Relaxed structures from a DFT study of CH3F adsorbed on Si0.5Ge0.5(100)-(2×1), with one H on each dimer atom

They can include metastable forms and reference structures, such as a clean host or a free molecule. Learned potentials proposed many of the starting structures, and made any amorphous part.

A slab (CFGe28H27Si28), relaxed in r2SCAN+rVV10 with the first 32 atoms held:
85
Lattice="11.0667 0 0 0 11.0667 0 0 0 28" pbc="T T F"
H 3.598 0.842 5.015
H 9.121 0.841 5.006
H 4.704 1.916 5.021
H 10.257 1.954 5.036
H 0.807 3.582 5.037
H 6.372 3.599 5.017
H 1.93 4.685 5.029
H 7.483 4.721 5.046
H 9.133 6.326 5.044
H 3.584 6.371 5
H 4.724 7.489 5.036
H 10.237 7.505 5.044
H 0.831 9.102 5.049
H 6.342 9.119 5.042
H 1.928 10.234 5.017
H 7.467 10.225 5.018
Ge 2.767 0 5.959
Ge 8.3 0 5.959
Si 0 2.767 5.959
Ge 5.533 2.767 5.959
Ge 2.767 5.533 5.959
Si 8.3 5.533 5.959
Si 0 8.3 5.959
Si 5.533 8.3 5.959
Si 1.383 1.383 7.343
Ge 6.917 1.383 7.343
Si 4.15 4.15 7.343
Ge 9.683 4.15 7.343
Si 1.383 6.917 7.343
Si 6.917 6.917 7.343
Ge 4.15 9.683 7.343
Ge 9.683 9.683 7.343
Si 2.724 2.806 8.674
Si 0.05 5.512 8.703
Ge 5.534 5.534 8.72
Ge 2.754 8.278 8.742
Si 8.258 8.303 8.689
Si 5.55 11.046 8.715
Ge 11.064 0.045 8.761
Ge 8.333 2.74 8.787
Ge 4.118 1.384 9.983
Ge 9.665 6.9 9.986
Si 1.366 4.126 10.134
Si 6.933 4.163 10.058
Si 1.395 9.701 10.056
Si 9.712 1.394 10.231
Ge 4.164 6.921 10.221
Ge 6.91 9.669 10.171
Ge 5.537 2.773 11.361
Si 8.28 5.543 11.355
Ge 11.048 8.328 11.363
Si 2.769 11.056 11.354
Si 0.035 2.761 11.579
Ge 2.729 5.492 11.611
Si 5.541 8.308 11.639
Ge 8.341 11.058 11.646
Si 1.458 1.285 12.82
Ge 9.631 4.235 12.849
Si 6.991 6.839 12.842
Si 4.084 9.776 12.836
Ge 6.826 1.439 12.934
Ge 4.225 4.077 12.94
Ge 1.286 6.985 12.92
Si 9.781 9.607 12.921
Si 4.992 0.46 14.109
Ge 3.256 2.18 14.139
Si 6.063 5.079 14.107
Si 10.527 6.046 14.128
Ge 8.803 7.777 14.12
Ge 2.269 8.872 14.117
Si 0.516 10.586 14.071
Ge 7.771 3.326 14.155
F 8.32 0.006 15.336
H 5.328 0.048 15.504
H 5.717 5.491 15.5
H 10.869 5.647 15.526
H 0.194 10.995 15.471
H 2.829 2.523 15.576
H 8.177 3.002 15.604
H 8.378 8.124 15.556
H 2.669 8.53 15.563
C 8.393 0.11 16.726
H 9.217 0.777 16.976
H 7.448 0.515 17.088
H 8.567 10.181 17.134

A slab (CFGe28H27Si28), relaxed in r2SCAN+rVV10 with the first 32 atoms held:
85
Lattice="11.0667 0 0 0 11.0667 0 0 0 28" pbc="T T F"
H 3.598 0.842 5.015
H 9.121 0.841 5.006
H 4.704 1.916 5.021
H 10.257 1.954 5.036
H 0.807 3.582 5.037
H 6.372 3.599 5.017
H 1.93 4.685 5.029
H 7.483 4.721 5.046
H 9.133 6.326 5.044
H 3.584 6.371 5
H 4.724 7.489 5.036
H 10.237 7.505 5.044
H 0.831 9.102 5.049
H 6.342 9.119 5.042
H 1.928 10.234 5.017
H 7.467 10.225 5.018
Ge 2.767 0 5.959
Ge 8.3 0 5.959
Si 0 2.767 5.959
Ge 5.533 2.767 5.959
Ge 2.767 5.533 5.959
Si 8.3 5.533 5.959
Si 0 8.3 5.959
Si 5.533 8.3 5.959
Si 1.383 1.383 7.343
Ge 6.917 1.383 7.343
Si 4.15 4.15 7.343
Ge 9.683 4.15 7.343
Si 1.383 6.917 7.343
Si 6.917 6.917 7.343
Ge 4.15 9.683 7.343
Ge 9.683 9.683 7.343
Si 2.724 2.806 8.674
Si 0.05 5.513 8.703
Ge 5.534 5.534 8.72
Ge 2.753 8.278 8.742
Si 8.258 8.303 8.689
Si 5.55 11.046 8.715
Ge 11.064 0.045 8.761
Ge 8.333 2.74 8.787
Ge 4.117 1.384 9.983
Ge 9.666 6.901 9.986
Si 1.366 4.126 10.134
Si 6.933 4.163 10.058
Si 1.394 9.701 10.056
Si 9.712 1.395 10.231
Ge 4.164 6.921 10.22
Ge 6.91 9.67 10.171
Ge 5.536 2.774 11.361
Si 8.28 5.543 11.355
Ge 11.048 8.329 11.364
Si 2.769 11.056 11.354
Si 0.035 2.761 11.579
Ge 2.729 5.492 11.611
Si 5.54 8.308 11.639
Ge 8.341 11.059 11.646
Si 1.458 1.285 12.82
Ge 9.631 4.235 12.849
Si 6.991 6.839 12.841
Si 4.084 9.777 12.836
Ge 6.825 1.44 12.933
Ge 4.225 4.077 12.94
Ge 1.286 6.986 12.92
Si 9.781 9.608 12.923
Si 4.993 0.461 14.109
Ge 3.257 2.18 14.139
Si 6.063 5.079 14.107
Si 10.527 6.046 14.128
Ge 8.802 7.776 14.119
Ge 2.269 8.873 14.117
Si 0.516 10.588 14.071
Ge 7.771 3.325 14.155
F 8.318 0.023 15.333
H 5.331 0.049 15.504
H 5.717 5.492 15.5
H 10.868 5.648 15.526
H 0.197 11 15.471
H 2.829 2.523 15.576
H 8.175 3 15.604
H 8.374 8.123 15.555
H 2.669 8.531 15.563
C 8.428 11.031 16.723
H 9.114 10.223 16.978
H 8.813 0.92 17.076
H 7.438 10.838 17.135
